Relaxed surfaces of KNa7C8O16 (P1)

Miller indices refer to the conventional cell with roughly a = 3.4 Å, b = 10.6 Å, c = 10.4 Å, alpha = 90.0°, beta = 92.0°, gamma = 90.0°. A slab's termination, or an adsorbate's site, needn't be the most stable one. Unless it was free, the lattice is the bulk crystal's, which may come from another functional.

A (-121) slab (32 C, 4 K, 28 Na and 64 O atoms), relaxed in r2SCAN+rVV10 with the first 59 atoms held:
128
Lattice="10.7771 0 0 1.988 12.3149 0 0 0 26.635" pbc="T T F"
O 3.809 6.473 11.371
O 2.098 11.748 11.407
O 2.666 0.383 11.539
O 10.281 8.587 11.468
Na 1.712 7.761 11.629
C 7.881 8.213 11.622
Na 7.482 11.288 11.562
C 2.117 4.8 11.72
Na 6.565 5.299 11.671
C 6.872 2.047 11.769
Na 4.886 8.466 11.803
C 2.993 10.95 11.777
Na 0.702 1.65 11.894
Na 3.877 2.362 11.945
O 9.281 2.381 11.904
C 3.584 5.344 11.863
C 4.469 11.499 11.867
C 9.355 8.048 12.127
O 2.819 9.745 12.085
O 5.934 1.309 12.167
Na 10.726 10.923 12.163
C 8.313 1.707 12.327
O 1.829 3.715 12.292
K 9.917 4.878 12.328
O 6.995 7.59 12.26
O 5.351 10.701 12.265
O 4.418 4.617 12.462
O 8.385 0.778 13.164
O 9.505 7.371 13.171
O 8.615 10.627 13.464
O 7.688 4.691 13.815
O 2.252 7.18 13.885
O 1.037 1.113 14.249
O 4.736 8.152 14.213
O 11.208 10.267 14.311
Na 6.421 0.653 14.404
O 3.593 2.062 14.381
Na 7.493 6.979 14.513
Na 2.639 9.441 14.471
C 8.808 9.892 14.464
C 1.932 0.315 14.619
C 7.799 3.727 14.611
C 3.044 6.48 14.562
Na 5.813 10.146 14.645
C 3.408 0.864 14.709
Na 1.629 3.33 14.736
O 10.209 4.06 14.747
C 4.511 7.024 14.706
Na 4.804 4.042 14.787
O 3.746 11.424 14.927
Na 9.666 0.288 15.005
O 6.861 2.988 15.009
C 10.282 9.727 14.969
O 4.291 0.066 15.107
O 2.756 5.394 15.134
O 7.922 9.269 15.102
C 9.24 3.386 15.169
K 10.844 6.557 15.171
O 5.345 6.297 15.304
O 6.499 7.474 8.116
O 5.712 1.458 8.38
O 11.036 3.903 8.416
O 2.866 4.72 8.627
O 9.248 7.134 8.592
O 8.304 0.63 8.837
C 6.899 6.529 8.81
Na 6.447 9.623 8.837
O 11.883 9.972 8.758
O 3.652 10.997 8.802
C 5.905 0.364 8.93
C 1.082 3.089 8.876
Na 11.396 6.091 8.907
Na 4.033 6.728 9.019
C 2.048 9.181 8.965
Na 5.352 3.529 9.112
C 2.549 3.603 9.083
O 1.956 7.933 9.129
C 3.49 9.788 9.09
Na 12.422 12.188 9.121
Na 2.919 0.595 9.206
O 0.845 1.895 9.223
K 8.684 3.149 9.182
C 8.411 6.455 9.227
O 6.999 11.814 9.2
O 6.162 5.591 9.259
C 7.368 0.009 9.376
Na 9.782 9.255 9.364
O 4.388 9.008 9.504
O 3.318 2.831 9.73
O 8.669 5.693 10.199
O 9.47 11.437 10.268
O 7.684 8.979 10.648
O 6.748 3.026 10.994
O 1.321 5.525 11.081
O 9.319 2.432 15.972
O 10.434 9.051 16.014
O 7.557 0.004 16.375
O 8.69 6.509 16.74
O 3.018 8.909 16.822
O 2.02 2.833 17.025
Na 7.382 2.416 17.236
O 5.471 9.989 17.21
O 12.111 12.139 17.231
O 4.499 3.826 17.333
Na 8.336 8.737 17.273
Na 3.457 11.186 17.265
C 2.905 2.019 17.41
C 8.708 5.424 17.387
C 3.875 8.184 17.398
C 9.757 11.546 17.352
Na 6.815 11.879 17.402
C 4.364 2.588 17.536
Na 2.514 5.052 17.454
C 5.33 8.775 17.53
O 7.72 4.683 17.58
Na 5.727 5.784 17.553
O 2.712 0.81 17.668
Na 10.804 1.952 17.669
O 11.093 5.698 17.745
O 5.273 1.775 17.795
C 11.254 11.423 17.848
O 3.659 7.039 17.864
O 6.231 8.005 17.912
O 8.884 10.875 17.946
C 10.097 4.94 17.968
K 11.685 8.18 18.293
O 10.112 3.86 18.574
O 11.51 10.65 18.778

A (12-1) slab (32 C, 4 K, 28 Na and 64 O atoms), relaxed in r2SCAN+rVV10 with the first 60 atoms held:
128
Lattice="10.7771 0 0 -1.7205 12.6717 0 0 0 26.2552" pbc="T T F"
Na 8.78 3.234 11.324
O 4.81 7.827 11.261
O 2.359 8.957 11.297
O 3.287 2.592 11.448
C 10.112 0.036 11.47
O 0.716 5.77 11.48
C 9.135 6.318 11.488
Na 7.904 9.353 11.482
Na 6.091 5.96 11.634
O -0.084 11.961 11.633
O 5.796 1.678 11.655
C 4.173 3.439 11.726
Na 2.846 6.66 11.696
C 4.738 8.989 11.724
O 9.321 0.953 11.798
C 5.646 2.913 11.801
C 3.297 9.64 11.783
K 5.415 12.196 11.808
Na 3.784 0.301 11.896
O 3.979 4.661 11.943
C 0.803 0.148 12.021
Na 1.177 3.389 12.033
O 6.572 3.742 11.994
C -0.167 6.479 12.02
O 8.239 7.002 12.04
Na 0.302 9.621 12.144
O 5.707 9.666 12.142
O 3.186 10.779 12.297
O 1.028 1.088 12.816
O 0.019 7.303 12.951
O 9.887 3.701 13.304
O 9.031 9.907 13.51
O 5.737 6.019 14.023
Na 9.707 1.426 14.086
O 3.286 7.149 14.059
O 4.214 0.784 14.211
O 1.643 3.962 14.242
Na 8.831 7.544 14.244
C -1.458 10.9 14.232
C 10.062 4.509 14.25
Na 7.018 4.151 14.396
O 0.843 10.153 14.395
O 5.003 12.542 14.417
C 5.1 1.631 14.488
Na 3.773 4.852 14.458
C 5.665 7.18 14.487
C 4.224 7.832 14.545
C 6.573 1.105 14.563
K 6.343 10.388 14.57
O 8.527 11.816 14.561
O 4.907 2.853 14.705
Na 2.991 11.164 14.658
Na 2.105 1.581 14.796
O 7.5 1.934 14.756
C 0.76 4.671 14.782
O 9.166 5.194 14.803
C 0.009 11.011 14.783
Na 1.229 7.813 14.906
O 6.634 7.857 14.905
O 4.114 8.971 15.059
O 7.793 7.129 8.112
O 8.816 0.741 8.282
O 3.798 9.601 8.589
O 2.247 4.473 8.692
Na 7.667 4.974 8.722
O 1.352 10.744 8.689
K 6.192 1.388 8.798
C 9.191 1.829 8.759
O 4.744 3.478 8.788
O -0.307 7.457 8.765
C 8.129 8.116 8.782
Na 6.895 11.23 8.837
O 8.468 2.862 8.901
C 3.166 5.293 8.908
Na 5.195 7.78 8.926
O 0.7 1.047 8.998
C 4.613 4.705 8.991
Na 1.794 8.476 9.031
C 3.742 10.793 8.953
C 2.315 11.469 9.015
O 3.042 6.532 9.095
Na 2.747 2.205 9.205
O 7.347 9.044 9.161
C -0.119 1.945 9.297
Na 0.194 5.224 9.298
O 5.548 5.503 9.274
C 9.631 8.238 9.255
O 4.726 11.507 9.29
O 3.971 0 9.396
Na -0.625 11.469 9.459
O 0.121 2.942 10.03
O -0.905 9.126 10.128
O 8.949 5.474 10.577
O 8.098 11.695 10.782
O 0.244 11.967 15.555
O 0.946 5.524 15.682
O 0.03 1.834 16.109
O -0.858 8.042 16.376
O 4.32 5.296 16.726
Na 8.93 12.252 16.785
O 3.475 11.713 16.929
C 0.235 2.706 17.006
O 6.713 4.146 16.954
Na 9.715 5.676 16.992
C -0.516 9.089 17.006
Na 8.068 2.293 17.078
Na 4.658 2.998 17.105
O 2.517 1.91 17.168
O 1.722 8.182 17.215
O -1.26 10.064 17.242
C 4.387 12.527 17.235
C 6.647 5.341 17.347
C 5.216 6.009 17.262
O 8.507 0.039 17.42
O 5.965 1.087 17.413
Na 3.84 9.358 17.358
O 5.884 10.662 17.357
C 5.819 11.918 17.364
C 1.726 2.854 17.5
O 10.138 3.444 17.501
Na 2.327 6.015 17.479
C 0.974 9.165 17.513
Na 1.408 12.371 17.473
K 7.332 8.559 17.586
O 5.047 7.166 17.706
O 7.597 6.031 17.768
O 2.041 3.869 18.134
O 1.334 10.177 18.133

A (001) slab (16 C, 2 K, 14 Na and 32 O atoms), relaxed in r2SCAN+rVV10 with the first 32 atoms held:
64
Lattice="3.4291 0 0 0.2888 10.6044 0 0 0 34.3231" pbc="T T F"
O 2.694 3.285 12.926
Na 0.929 4.987 12.999
O 2.994 8.528 12.951
Na 1.268 10.199 13.024
O 2.762 1.196 13.723
C 2.979 2.429 13.803
O 2.489 6.509 13.77
C 3.01 7.648 13.848
C 0.236 2.979 15.118
O 0.495 4.204 15.146
C 0.317 8.02 15.18
O 0.892 9.133 15.198
O 0.478 2.164 16.04
Na 2.126 5.544 16.046
O 0.286 7.2 16.134
K 2.224 0.227 16.17
O 2.485 4.405 18.153
Na 0.705 2.741 18.271
Na 0.611 7.947 18.352
O 2.343 9.594 18.461
O 2.351 1.153 18.946
O 2.26 6.458 19.008
C 2.643 5.262 19.057
C 2.775 10.526 19.182
O 0.322 3.607 20.438
C 3.385 4.808 20.372
C 3.557 10.104 20.478
O 0.333 8.878 20.629
Na 1.955 2.094 21.205
O 0.205 0.414 21.26
O 3.563 5.679 21.258
Na 1.96 7.368 21.259
O 2.86 4.51 7.93
O 2.989 9.818 7.965
Na 1.113 2.881 8.058
Na 1.233 8.183 8.07
O 2.788 1.366 8.596
O 2.898 6.66 8.576
C 3.022 0.135 8.743
C 3.155 5.433 8.716
C 0.481 5.026 10.046
C 0.646 10.323 10.066
O 0.769 3.812 10.191
O 0.905 9.102 10.211
O 0.653 0.624 10.886
Na 2.422 2.285 10.854
O 0.736 5.937 10.875
Na 2.535 7.59 10.868
O 2.204 3.027 23.337
Na 0.437 4.72 23.34
O 2.472 8.37 23.308
Na 0.739 10.018 23.405
O 2.052 6.299 24.032
O 2.172 0.95 24.169
C 2.449 2.172 24.228
C 2.536 7.455 24.161
C 3.167 2.694 25.539
C 3.283 7.782 25.506
O 3.441 3.925 25.567
O 0.363 8.93 25.587
Na 1.67 5.357 26.165
O 3.416 1.87 26.439
O 3.323 6.897 26.389
K 2.011 10.563 26.644

A (100) slab (24 C, 3 K, 21 Na and 48 O atoms), relaxed in r2SCAN+rVV10 with the first 32 atoms held:
96
Lattice="10.3885 0 0 0.2341 10.6057 0 0 0 24.6998" pbc="T T F"
Na 1.462 2.929 11.244
Na 6.674 4.862 11.204
O 8.991 0.756 11.428
O 4.364 3.939 11.428
Na 1.517 8.201 11.379
O 9.607 3.881 11.458
K 6.903 10.171 11.452
O 8.784 5.945 11.696
O 3.577 7.174 11.679
O 9.65 9.181 11.69
O 3.479 1.926 11.837
O 4.413 9.243 11.843
C 4.392 2.785 11.922
C 9.661 5.065 11.875
C 9.904 10.403 11.87
C 4.456 8.003 12.03
C 0.545 0.17 12.726
C 5.678 2.365 12.712
O 6.649 3.163 12.75
C 0.558 5.47 12.693
C 5.725 7.406 12.765
O 1.415 4.575 12.89
O 0.712 1.387 12.972
O 5.713 6.175 12.991
O 0.63 6.659 13.094
O 6.65 8.194 13.073
O 1.524 9.835 13.105
Na 8.832 2.36 13.163
O 5.644 1.237 13.256
Na 3.533 5.428 13.298
Na 8.854 7.562 13.394
Na 3.432 0.21 13.496
K 6.885 10.369 7.636
Na 1.577 2.955 7.981
O 9.879 3.932 7.967
O 4.665 4.099 7.962
Na 6.786 5.056 8.026
O 9.013 0.73 8.181
Na 1.638 8.217 8.205
O 9.95 9.21 8.176
O 4.527 9.363 8.295
O 3.657 2.137 8.373
O 8.887 5.892 8.406
O 3.68 7.295 8.397
C 4.613 2.947 8.452
C 9.838 5.077 8.476
C 10.05 10.426 8.479
C 4.576 8.148 8.597
C 0.694 0.244 9.32
C 5.872 2.455 9.257
C 0.72 5.525 9.3
C 5.9 7.631 9.287
O 6.833 3.261 9.389
O 6.849 8.443 9.399
O 0.857 1.468 9.539
O 1.612 4.663 9.491
O 5.841 1.285 9.699
Na 8.995 2.438 9.707
O 5.92 6.432 9.664
O 0.759 6.713 9.711
O 1.698 9.937 9.717
Na 3.616 0.342 9.946
Na 3.744 5.52 9.852
Na 8.997 7.676 9.871
Na 1.253 2.821 14.721
Na 6.473 4.768 14.714
O 8.796 0.689 14.841
Na 1.363 8.126 14.85
O 4.24 3.821 14.875
O 9.431 3.823 14.858
K 6.692 10.136 15.014
O 8.571 5.865 15.107
O 3.448 7.091 15.099
O 9.47 9.125 15.121
O 3.294 1.834 15.243
C 9.477 5.011 15.271
O 4.262 9.158 15.29
C 9.717 10.349 15.3
C 4.231 2.662 15.365
C 4.314 7.92 15.487
O 6.527 2.887 16.089
C 0.378 5.451 16.062
C 0.337 0.141 16.178
C 5.478 2.207 16.208
O 1.291 4.599 16.163
C 5.558 7.326 16.282
Na 8.694 2.355 16.435
O 1.428 9.86 16.388
Na 3.402 5.281 16.49
O 5.509 6.103 16.543
O 0.386 6.616 16.522
O 0.367 1.329 16.582
Na 8.692 7.564 16.64
O 6.488 8.112 16.574
Na 3.265 0.14 16.781
O 5.33 1.178 16.906
